Relaxed crystal structures

ZrCoPd2 (P42/mmc), relaxed in r2SCAN:
{"group": "P4_2/mmc", "cell": {"a": 3.88, "c": 8.275}, "sites": [["Zr", "2c", 0, 0.5, 0], ["Co", "2e", 0, 0, 0.25], ["Pd", "2d", 0, 0.5, 0.5], ["Pd", "2f", 0.5, 0.5, 0.25]]}

ZrCoPd2 (P4/mmm), relaxed in r2SCAN:
{"group": "P4/mmm", "cell": {"a": 3.898, "c": 3.973}, "sites": [["Zr", "1a", 0, 0, 0], ["Co", "1c", 0.5, 0.5, 0], ["Pd", "2e", 0, 0.5, 0.5]]}

ZrCoPd2 (P63/mcm), relaxed in r2SCAN:
{"group": "P6_3/mcm", "cell": {"a": 9.646, "c": 4.497}, "sites": [["Zr", "6g", 0.3125, 0, 0.25], ["Co", "6g", 0.8524, 0, 0.25], ["Pd", "12j", 0.1659, 0.6677, 0.25]]}

ZrCoPd2 (P3m1), relaxed in r2SCAN:
{"group": "P3m1", "cell": {"a": 5.558, "c": 40.615}, "sites": [["Zr", "1a", 0, 0, 0], ["Co", "3d", 0.5074, 0.4926, 0.0012], ["Zr", "1b", "1/3", "2/3", 0.0503], ["Co", "3d", 0.8431, 0.1569, 0.053], ["Zr", "1c", "2/3", "1/3", 0.1029], ["Co", "3d", 0.1719, 0.8281, 0.1033], ["Zr", "1a", 0, 0, 0.1545], ["Co", "3d", 0.4964, 0.5036, 0.1543], ["Zr", "1b", "1/3", "2/3", 0.208], ["Co", "3d", 0.8325, 0.1675, 0.2043], ["Zr", "1c", "2/3", "1/3", 0.2542], ["Co", "3d", 0.1595, 0.8405, 0.257], ["Zr", "1a", 0, 0, 0.3109], ["Pd", "3d", 0.4991, 0.5009, 0.3108], ["Zr", "1b", "1/3", "2/3", 0.3681], ["Pd", "3d", 0.8301, 0.1699, 0.369], ["Zr", "1a", 0, 0, 0.4263], ["Pd", "3d", 0.4998, 0.5002, 0.4265], ["Zr", "1c", "2/3", "1/3", 0.4839], ["Pd", "3d", 0.1695, 0.8305, 0.4842], ["Zr", "1a", 0, 0, 0.5419], ["Pd", "3d", 0.5001, 0.4999, 0.5419], ["Zr", "1b", "1/3", "2/3", 0.5996], ["Pd", "3d", 0.8305, 0.1695, 0.5996], ["Zr", "1a", 0, 0, 0.6574], ["Pd", "3d", 0.5, 0.5, 0.6574], ["Zr", "1c", "2/3", "1/3", 0.7153], ["Pd", "3d", 0.1695, 0.8305, 0.7151], ["Zr", "1a", 0, 0, 0.7727], ["Pd", "3d", 0.4998, 0.5002, 0.7729], ["Zr", "1b", "1/3", "2/3", 0.8312], ["Pd", "3d", 0.8304, 0.1696, 0.8305], ["Zr", "1a", 0, 0, 0.8878], ["Pd", "3d", 0.5005, 0.4995, 0.8883], ["Zr", "1c", "2/3", "1/3", 0.948], ["Pd", "3d", 0.1718, 0.8282, 0.9459]]}

ZrCoPd2 (Cm), relaxed in r2SCAN:
{"group": "Cm", "cell": {"a": 9.67, "b": 5.617, "c": 40.312, "beta": 90.06}, "sites": [["Zr", "2a", 0, 0, 0], ["Zr", "2a", 0.0005, 0, 0.1153], ["Zr", "2a", 0.0011, 0, 0.231], ["Zr", "2a", 0.0006, 0, 0.8855], ["Zr", "2a", 0.0016, 0, 0.3467], ["Zr", "2a", 0.002, 0, 0.4628], ["Zr", "2a", 0.0024, 0, 0.5801], ["Zr", "2a", 0.3331, 0, 0.0566], ["Zr", "2a", 0.3343, 0, 0.2889], ["Zr", "2a", 0.3356, 0, 0.5203], ["Zr", "2a", 0.6398, 0, 0.7343], ["Zr", "2a", 0.6461, 0, 0.8357], ["Zr", "2a", 0.6674, 0, 0.9382], ["Zr", "2a", 0.6678, 0, 0.1729], ["Zr", "2a", 0.6688, 0, 0.4047], ["Zr", "2a", 0.6762, 0, 0.6353], ["Zr", "2a", 0.958, 0, 0.7853], ["Zr", "2a", 0.9891, 0, 0.6826], ["Co", "2a", 0.1538, 0, 0.7361], ["Co", "2a", 0.1654, 0, 0.8322], ["Co", "2a", 0.1877, 0, 0.6345], ["Co", "2a", 0.4511, 0, 0.7851], ["Co", "2a", 0.4723, 0, 0.6809], ["Co", "2a", 0.4868, 0, 0.8876], ["Co", "4b", 0.2221, 0.2297, 0.7845], ["Co", "4b", 0.2478, 0.2232, 0.6858], ["Co", "4b", 0.2545, 0.2332, 0.8857], ["Co", "4b", 0.3853, 0.2243, 0.7336], ["Co", "4b", 0.3893, 0.2209, 0.8372], ["Co", "4b", 0.4149, 0.2304, 0.6321], ["Pd", "2a", 0.1707, 0, 0.1732], ["Pd", "2a", 0.1717, 0, 0.4044], ["Pd", "2a", 0.1715, 0, 0.942], ["Pd", "2a", 0.5004, 0, 0], ["Pd", "2a", 0.5003, 0, 0.1154], ["Pd", "2a", 0.5011, 0, 0.231], ["Pd", "2a", 0.5016, 0, 0.3466], ["Pd", "2a", 0.5021, 0, 0.4621], ["Pd", "2a", 0.5021, 0, 0.5776], ["Pd", "2a", 0.8303, 0, 0.0577], ["Pd", "2a", 0.8315, 0, 0.2888], ["Pd", "2a", 0.8323, 0, 0.52], ["Pd", "4b", 0.0848, 0.2546, 0.0578], ["Pd", "4b", 0.0858, 0.2544, 0.2888], ["Pd", "4b", 0.0867, 0.2543, 0.5199], ["Pd", "4b", 0.2492, 0.251, 0.9998], ["Pd", "4b", 0.2506, 0.2496, 0.1154], ["Pd", "4b", 0.251, 0.2501, 0.231], ["Pd", "4b", 0.2522, 0.2478, 0.5776], ["Pd", "4b", 0.2516, 0.2501, 0.3467], ["Pd", "4b", 0.2521, 0.2499, 0.4621], ["Pd", "4b", 0.4146, 0.2439, 0.9426], ["Pd", "4b", 0.4163, 0.2455, 0.1732], ["Pd", "4b", 0.4174, 0.2456, 0.4044]]}

ZrCoPd2 (Pm), relaxed in r2SCAN:
{"group": "Pm", "cell": {"a": 8.031, "b": 8.042, "c": 18.135, "beta": 90.16}, "sites": [["Zr", "2c", 0.22, 0.2119, 0], ["Zr", "2c", 0.7952, 0.2126, -0.0006], ["Pd", "1a", 0.5078, 0, 0.9826], ["Pd", "1b", 0.0076, 0.5, 0.9825], ["Zr", "1b", 0.5074, 0.5, 0.9828], ["Co", "1b", 0.2651, 0.5, 0.0791], ["Co", "1b", 0.751, 0.5, 0.0804], ["Co", "2c", 0.5102, 0.2572, 0.0801], ["Co", "1a", 0.3583, 0, 0.1095], ["Co", "1a", 0.658, 0, 0.109], ["Co", "2c", 0.0089, 0.3501, 0.1085], ["Zr", "1a", 0.0089, 0, 0.126], ["Co", "2c", 0.264, 0.2577, 0.1569], ["Co", "2c", 0.7567, 0.2529, 0.1576], ["Zr", "1b", 0.5087, 0.5, 0.1856], ["Co", "1b", 0.157, 0.5, 0.212], ["Co", "1b", 0.8595, 0.5, 0.2105], ["Co", "2c", 0.5105, 0.1511, 0.211], ["Pd", "1a", 0.2348, 0, 0.2407], ["Co", "1a", 0.7677, 0, 0.2329], ["Co", "2c", 0.0017, 0.2414, 0.2355], ["Zr", "2c", 0.2757, 0.2746, 0.3231], ["Zr", "2c", 0.7412, 0.2635, 0.3235], ["Pd", "1a", 0.5114, 0, 0.3373], ["Pd", "1b", 0.0046, 0.5, 0.337], ["Pd", "1a", 0.9886, 0, 0.3363], ["Pd", "1a", 0.2532, 0, 0.4378], ["Pd", "1a", 0.7535, 0, 0.4429], ["Pd", "1b", 0.2577, 0.5, 0.4412], ["Pd", "1b", 0.7515, 0.5, 0.4405], ["Pd", "2c", 0.0048, 0.2501, 0.4402], ["Pd", "2c", 0.5045, 0.2533, 0.4406], ["Zr", "2c", 0.2534, 0.2464, 0.5479], ["Zr", "2c", 0.7576, 0.249, 0.5485], ["Pd", "1a", 0.0063, 0, 0.5494], ["Pd", "1a", 0.5038, 0, 0.5495], ["Pd", "1b", 0.0056, 0.5, 0.5495], ["Pd", "1b", 0.5052, 0.5, 0.5493], ["Pd", "1a", 0.2556, 0, 0.659], ["Pd", "1a", 0.7561, 0, 0.6587], ["Pd", "1b", 0.2565, 0.5, 0.6582], ["Pd", "1b", 0.7553, 0.5, 0.6585], ["Pd", "2c", 0.0061, 0.2497, 0.6588], ["Pd", "2c", 0.5058, 0.2506, 0.6584], ["Zr", "2c", 0.2596, 0.2532, 0.7699], ["Zr", "2c", 0.7536, 0.2528, 0.7699], ["Pd", "1a", 0.0067, 0, 0.7678], ["Pd", "1a", 0.5066, 0, 0.7663], ["Pd", "1b", 0.0066, 0.5, 0.7663], ["Pd", "1b", 0.5066, 0.5, 0.7694], ["Pd", "1a", 0.2557, 0, 0.8756], ["Pd", "1a", 0.7591, 0, 0.8755], ["Pd", "1b", 0.2522, 0.5, 0.8791], ["Pd", "1b", 0.7621, 0.5, 0.8791], ["Pd", "2c", 0.0074, 0.2483, 0.8755], ["Pd", "2c", 0.5073, 0.245, 0.8793]]}

ZrCoPd2 (Fm-3m), relaxed in r2SCAN:
{"group": "Fm-3m", "cell": {"a": 6.349}, "sites": [["Zr", "4a", 0, 0, 0], ["Co", "4b", 0.5, 0.5, 0.5], ["Pd", "8c", 0.25, 0.25, 0.25]]}

ZrCoPd2 (Pbcm), relaxed in r2SCAN:
{"group": "Pbcm", "cell": {"a": 27.485, "b": 9.685, "c": 4.572}, "sites": [["Co", "4d", 0.0028, 0.1815, 0.25], ["Zr", "4d", 0.0454, 0.4392, 0.25], ["Co", "4d", 0.046, 0.8924, 0.25], ["Co", "4d", 0.0911, 0.1864, 0.25], ["Co", "4d", 0.0872, 0.6747, 0.25], ["Zr", "4d", 0.1363, 0.9209, 0.25], ["Co", "4d", 0.1402, 0.4059, 0.25], ["Pd", "4d", 0.1866, 0.1682, 0.25], ["Pd", "4d", 0.1884, 0.6633, 0.25], ["Zr", "4d", 0.2402, 0.417, 0.25], ["Pd", "4d", 0.241, 0.9134, 0.25], ["Pd", "4d", 0.2932, 0.1674, 0.25], ["Pd", "4d", 0.2917, 0.6673, 0.25], ["Zr", "4d", 0.344, 0.9165, 0.25], ["Pd", "4d", 0.3444, 0.4137, 0.25], ["Pd", "4d", 0.3955, 0.1672, 0.25], ["Pd", "4d", 0.3971, 0.6673, 0.25], ["Zr", "4d", 0.448, 0.4162, 0.25], ["Pd", "4d", 0.4481, 0.9138, 0.25], ["Pd", "4d", 0.5008, 0.1672, 0.25]]}

ZrCoPd2 (P3m1), relaxed in r2SCAN:
{"group": "P3m1", "cell": {"a": 5.562, "c": 13.475}, "sites": [["Zr", "1a", 0, 0, 0], ["Co", "3d", 0.516, 0.484, -0.0079], ["Zr", "1b", "1/3", "2/3", 0.1332], ["Co", "3d", 0.8169, 0.1831, 0.1446], ["Zr", "1a", 0, 0, 0.2997], ["Pd", "3d", 0.5007, 0.4993, 0.3085], ["Zr", "1c", "2/3", "1/3", 0.4835], ["Pd", "3d", 0.1695, 0.8305, 0.4807], ["Zr", "1a", 0, 0, 0.6516], ["Pd", "3d", 0.4992, 0.5008, 0.655], ["Zr", "1b", "1/3", "2/3", 0.8412], ["Pd", "3d", 0.8295, 0.1705, 0.8265]]}

ZrCoPd2 (Pc), relaxed in r2SCAN:
{"group": "Pc", "cell": {"a": 20.496, "b": 5.568, "c": 9.659, "beta": 99.05}, "sites": [["Zr", "2a", 0.003, 0.2474, 0.001], ["Co", "2a", 0.001, 0.2536, 0.4854], ["Co", "2a", 0.0014, 0.4857, 0.2564], ["Co", "2a", -0.0005, 0.0267, 0.2578], ["Zr", "2a", 0.1036, 0.2376, 0.6975], ["Co", "2a", 0.1019, 0.2418, 0.2094], ["Co", "2a", 0.1019, 0.0117, 0.4422], ["Co", "2a", 0.1026, 0.4304, 0.4234], ["Zr", "2a", 0.1979, 0.2482, 0.0651], ["Co", "2a", 0.2042, 0.2529, 0.5516], ["Co", "2a", 0.2038, 0.4837, 0.3233], ["Co", "2a", 0.2052, 0.029, 0.3269], ["Zr", "2a", 0.3089, 0.2472, 0.7687], ["Pd", "2a", 0.3138, 0.7475, 0.7709], ["Pd", "2a", 0.3139, -0.0014, 0.0203], ["Pd", "2a", 0.3135, 0.5003, 0.0197], ["Zr", "2a", 0.4288, 0.2503, 0.4753], ["Pd", "2a", 0.4288, 0.75, 0.4782], ["Pd", "2a", 0.4289, -0.005, 0.724], ["Pd", "2a", 0.4288, 0.5037, 0.7237], ["Zr", "2a", 0.5433, 0.2498, 0.847], ["Pd", "2a", 0.5444, 0.7498, 0.8472], ["Pd", "2a", 0.5444, 0.0003, 0.0974], ["Pd", "2a", 0.5444, 0.4998, 0.0974], ["Zr", "2a", 0.6613, 0.2502, 0.2199], ["Pd", "2a", 0.6593, 0.7502, 0.2162], ["Pd", "2a", 0.6593, 0.0045, 0.4707], ["Pd", "2a", 0.6593, 0.4956, 0.4707], ["Zr", "2a", 0.7739, 0.2501, 0.9239], ["Pd", "2a", 0.7752, 0.7498, 0.9252], ["Pd", "2a", 0.7751, -0.0005, 0.174], ["Pd", "2a", 0.7751, 0.5017, 0.1741], ["Zr", "2a", 0.8989, 0.2471, 0.6322], ["Pd", "2a", 0.8895, 0.7476, 0.6335], ["Pd", "2a", 0.8894, -0.0069, 0.8773], ["Pd", "2a", 0.8899, 0.5057, 0.8769]]}

ZrCoPd2 (P4/mmm), relaxed in r2SCAN:
{"group": "P4/mmm", "cell": {"a": 3.947, "c": 53.937}, "sites": [["Zr", "2g", 0, 0, 0.0379], ["Zr", "2g", 0, 0, 0.1137], ["Zr", "2g", 0, 0, 0.1795], ["Zr", "2g", 0, 0, 0.2553], ["Zr", "2g", 0, 0, 0.3311], ["Zr", "2g", 0, 0, 0.4053], ["Zr", "2g", 0, 0, 0.4683], ["Co", "2e", 0, 0.5, 0.5], ["Co", "2h", 0.5, 0.5, 0.4052], ["Co", "2h", 0.5, 0.5, 0.4686], ["Co", "4i", 0, 0.5, 0.1466], ["Co", "4i", 0, 0.5, 0.4366], ["Pd", "2f", 0, 0.5, 0], ["Pd", "2h", 0.5, 0.5, 0.0373], ["Pd", "2h", 0.5, 0.5, 0.1123], ["Pd", "2h", 0.5, 0.5, 0.1809], ["Pd", "2h", 0.5, 0.5, 0.2559], ["Pd", "2h", 0.5, 0.5, 0.3305], ["Pd", "4i", 0, 0.5, 0.0748], ["Pd", "4i", 0, 0.5, 0.2185], ["Pd", "4i", 0, 0.5, 0.2932], ["Pd", "4i", 0, 0.5, 0.3683]]}
